Relaxed point defects in Bi4Ge3O12 (I-43d)

Each is one defect in a periodic cell, named by the atoms that it adds and removes. Nearby atoms may have rearranged, and its site needn't be the most stable one. Unless it was free, the lattice is the bulk crystal's, which may come from another functional.

One O vacancy (Bi16Ge12O47), relaxed in HSE06:
75
Lattice="0 0 -10.606 0 10.606 0 10.606 10.606 -10.606" pbc="T T T"
Bi 9.657 14.932 -20.228
Ge 10.593 18.533 -19.884
O 9.916 17.219 -18.945
O 9.846 14.491 -18.109
Bi 7.007 12.286 -17.571
O 7.549 16.646 -17.261
O 7.217 10.191 -17.177
Bi 9.649 16.853 -16.844
O 9.239 18.948 -16.651
O 9.509 12.371 -16.233
Ge 7.945 9.252 -15.894
O 6.641 12.551 -15.485
O 6.658 8.34 -15.153
Bi 6.259 16.858 -14.924
O 8.703 10.123 -14.576
Ge 5.339 13.275 -14.579
O 8.365 16.545 -14.551
Bi 9.154 12.171 -14.113
O 10.291 14.549 -13.917
O 4.553 11.984 -13.696
O 6.026 14.575 -13.634
Ge 9.308 15.848 -13.245
O 4.49 9.258 -12.854
O 6.03 6.68 -12.836
O 10.209 17.188 -12.557
Bi 8.912 19.448 -12.306
O 1.976 4.931 -11.963
O 2.125 11.449 -12.034
Ge 5.274 7.981 -11.94
O 8.687 10.961 -11.875
O 8.389 15.143 -11.933
Bi 4.243 11.56 -11.605
Bi 6.272 14.925 -11.531
O 3.953 13.681 -11.352
O 6.647 12.825 -11.321
O 3.98 7.244 -11.014
O 6.556 8.73 -11.013
Ge 2.651 4.003 -10.636
Ge 7.946 11.906 -10.597
O 1.286 7.212 -10.213
O 9.264 19.205 -10.194
O 1.345 3.075 -9.924
O 9.261 12.833 -9.894
Bi 0.951 0.968 -9.698
O 3.363 4.905 -9.315
O 7.245 11.003 -9.272
O 3.063 11.332 -9.292
O 7.556 15.168 -9.239
Bi 3.603 7.007 -8.913
Bi 6.988 8.899 -8.916
O 5.704 6.587 -8.698
O 4.886 9.301 -8.67
O 0.704 9.255 -8.394
Ge 3.971 10.617 -7.972
Ge 6.632 15.909 -7.949
O 0.812 1.371 -7.58
O 4.907 11.906 -7.232
O 5.717 14.604 -7.224
Bi 3.618 14.22 -7.003
O 3.028 9.903 -6.678
Ge 0.066 2.625 -6.612
O 3.393 5.727 -6.618
Bi 0.921 9.681 -6.296
O 1.335 7.568 -6.053
O 1.359 3.376 -5.696
Ge 2.652 6.668 -5.344
O 4.044 14.043 -4.891
O 3.9 7.6 -4.568
Bi 4.236 9.721 -4.34
O 1.926 5.733 -4.04
O 2.136 10.061 -3.989
Bi 1.82 3.703 -3.593
Ge 1.073 10.761 -2.717
O 0.403 9.287 -1.911
Bi 1.692 7.078 -1.7
